Relaxed point defects in TiWMn2 (Fm-3m)

Each is one defect in a periodic cell, named by the atoms that it adds and removes. Nearby atoms may have rearranged, and its site needn't be the most stable one. Unless it was free, the lattice is the bulk crystal's, which may come from another functional.

One Ti vacancy (Mn32Ti15W16, net moment 3.1 μB), relaxed in r2SCAN:
63
Lattice="-5.9274 5.9274 -5.9274 5.9274 5.9274 -5.9274 5.9274 -5.9274 -5.9274" pbc="T T T"
Mn 4.441 4.441 -16.292
Mn 4.441 4.441 -13.345
Mn 7.403 4.441 -13.345
Mn 4.441 7.403 -13.345
W 2.925 0.003 -11.851
W 0.003 2.925 -11.851
Ti 2.961 2.961 -11.863
W 5.927 2.955 -11.852
Ti 8.886 2.96 -11.863
W 2.955 5.927 -11.852
Ti 5.922 5.922 -11.86
Ti 2.96 8.886 -11.863
Mn 1.493 1.493 -10.362
Mn 4.447 1.476 -10.378
Mn 7.419 1.466 -10.388
Mn 10.372 1.471 -10.384
Mn 1.476 4.447 -10.378
Mn 4.441 4.441 -10.379
Mn 7.4 4.437 -10.373
Mn 1.467 7.418 -10.388
Mn 4.438 7.4 -10.373
Mn 1.471 10.371 -10.384
W 0.003 0.003 -8.93
Ti 2.961 -0.008 -8.894
W 5.927 0.003 -8.9
Ti 8.886 -0.008 -8.895
Ti -0.008 2.961 -8.894
W 2.969 2.969 -8.885
Ti 5.877 3.003 -8.852
W 8.878 2.953 -8.901
W 0.003 5.927 -8.9
Ti 3.003 5.877 -8.852
Ti -0.008 8.886 -8.895
W 2.954 8.878 -8.901
W 5.907 5.907 -8.846
Mn 4.441 -4.438 -7.414
Mn 4.441 -1.491 -7.414
Mn 7.403 -1.491 -7.414
Mn 1.476 1.476 -7.408
Mn 4.441 1.476 -7.413
Mn 7.4 1.482 -7.417
Mn -4.437 4.441 -7.414
Mn -1.49 4.441 -7.414
Mn 1.476 4.441 -7.413
Mn -1.491 7.403 -7.414
Mn 1.482 7.4 -7.417
Ti 3.003 3.003 -5.978
Mn 5.866 5.866 -5.989
W 2.955 0.003 -5.928
Ti 5.922 -0.006 -5.933
W 0.003 2.955 -5.928
W 5.907 3.009 -5.948
Ti -0.006 5.922 -5.933
W 3.009 5.907 -5.948
Mn 4.441 -1.491 -4.452
Mn 4.438 1.482 -4.455
Mn -1.491 4.441 -4.452
Mn 1.482 4.437 -4.455
Mn 1.467 1.466 -4.436
Ti 2.96 -0.008 -2.969
Ti -0.008 2.96 -2.969
W 2.954 2.953 -2.977
Mn 1.471 1.471 -1.483

One W vacancy (Mn32Ti16W15, net moment 1.9 μB), relaxed in r2SCAN:
63
Lattice="-5.9274 5.9274 -5.9274 5.9274 5.9274 -5.9274 5.9274 -5.9274 -5.9274" pbc="T T T"
W 2.965 2.962 -14.809
Ti 2.974 5.923 -14.819
Mn 1.488 4.44 -13.335
Mn 4.445 4.441 -13.34
W 0.018 2.96 -11.857
W 5.928 2.972 -11.855
W 2.968 5.91 -11.857
Ti 2.964 8.881 -11.86
Ti 5.859 0.068 -11.787
Ti 0.007 5.92 -11.844
Ti 3.03 2.897 -11.745
Mn 1.453 1.461 -10.394
Mn 7.41 1.482 -10.373
Mn 10.37 1.48 -10.375
Mn -1.477 4.441 -10.373
Mn 1.485 4.442 -10.385
Mn 7.412 4.441 -10.373
Mn 4.467 4.475 -10.394
Mn -1.48 7.408 -10.37
Mn 1.486 7.404 -10.373
Ti 3.03 0.11 -8.958
Ti 5.817 2.897 -8.958
W 2.965 -2.954 -8.892
W 0.018 -0.002 -8.895
W 5.928 0 -8.883
Ti 0.036 2.965 -8.89
Mn 2.967 2.961 -8.894
W 8.881 2.962 -8.892
W 0.006 5.922 -8.877
Ti 2.963 5.892 -8.89
W 5.929 5.91 -8.895
Ti 0.005 8.891 -8.902
Mn 1.488 -1.48 -7.415
Mn 4.445 -1.485 -7.414
Mn -1.477 1.482 -7.414
Mn 1.485 1.47 -7.413
Mn 4.467 1.461 -7.38
Mn 7.412 1.482 -7.414
Mn -1.48 4.445 -7.41
Mn 4.458 4.442 -7.413
Mn 7.407 4.44 -7.415
Mn 1.468 4.459 -7.396
Mn -4.441 7.409 -7.412
Mn -1.482 7.41 -7.41
Mn 1.483 7.408 -7.41
Mn 4.445 7.404 -7.414
Ti 2.963 2.965 -5.963
Ti 2.974 -2.964 -5.932
Ti 0.007 0.011 -5.935
W 2.968 -0.002 -5.945
W 0.006 2.978 -5.933
W 5.929 2.96 -5.945
W -2.972 5.927 -5.928
W 2.949 5.922 -5.933
Ti 5.916 5.92 -5.935
Mn 1.486 1.482 -4.451
Mn 4.445 4.441 -4.451
Mn -1.48 1.485 -4.447
Mn -4.441 4.443 -4.446
Mn -1.482 4.445 -4.445
Mn 1.483 4.445 -4.447
Ti 2.964 -0.005 -2.974
Ti 0.005 2.953 -2.964

One Mn vacancy (Mn31Ti16W16), relaxed in r2SCAN:
63
Lattice="-5.9274 5.9274 -5.9274 5.9274 5.9274 -5.9274 5.9274 -5.9274 -5.9274" pbc="T T T"
W 2.966 2.966 -14.808
Mn 4.443 1.484 -13.334
Mn 1.484 4.443 -13.334
Mn 4.448 4.448 -13.339
W 2.959 0.005 -11.85
W 0.005 2.959 -11.85
W 5.917 2.966 -11.857
Ti 8.885 2.965 -11.856
W 2.966 5.917 -11.857
Ti 2.965 8.885 -11.856
Ti 0.056 0.056 -11.799
Ti 2.908 2.908 -11.799
Ti 5.926 5.926 -11.848
Mn 4.443 -1.479 -10.371
Mn 4.449 1.482 -10.373
Mn 7.409 1.482 -10.373
Mn 10.37 1.482 -10.373
Mn -1.479 4.443 -10.371
Mn 1.482 4.449 -10.373
Mn 4.443 4.443 -10.375
Mn 1.482 7.409 -10.373
Mn 1.482 10.37 -10.373
W 2.966 -2.953 -8.889
W 0.005 0.005 -8.896
W 5.917 -0.002 -8.889
Ti 8.885 -0.001 -8.89
Ti 2.908 0.056 -8.947
Ti 0.056 2.908 -8.947
W -2.953 2.966 -8.889
W 2.959 2.959 -8.896
Ti 5.934 2.965 -8.89
W -0.002 5.917 -8.889
Ti 2.965 5.934 -8.89
W 5.925 5.925 -8.88
Ti -0.001 8.885 -8.89
Mn 1.484 -1.479 -7.412
Mn 4.448 -1.484 -7.407
Mn -1.479 1.484 -7.412
Mn 1.482 1.482 -7.406
Mn 4.443 1.48 -7.412
Mn 7.409 1.482 -7.409
Mn -1.484 4.448 -7.407
Mn 1.48 4.443 -7.412
Mn 4.443 4.443 -7.412
Mn 1.482 7.409 -7.409
W 2.966 -0.002 -5.938
Ti 5.926 0.006 -5.929
W -0.002 2.966 -5.938
Ti 2.965 2.965 -5.921
W 5.925 2.974 -5.93
Ti 0.006 5.926 -5.929
W 2.974 5.925 -5.93
Mn 1.482 -1.482 -4.446
Mn -1.482 1.482 -4.446
Mn 1.482 1.482 -4.446
Mn 4.446 1.482 -4.446
Mn 1.482 4.446 -4.446
Mn 4.448 4.448 -4.448
Ti 2.965 -0.001 -2.97
Ti -0.001 2.965 -2.97
Mn 1.48 -1.479 -1.479
Mn -1.479 1.48 -1.479
Mn 1.482 1.482 -1.485
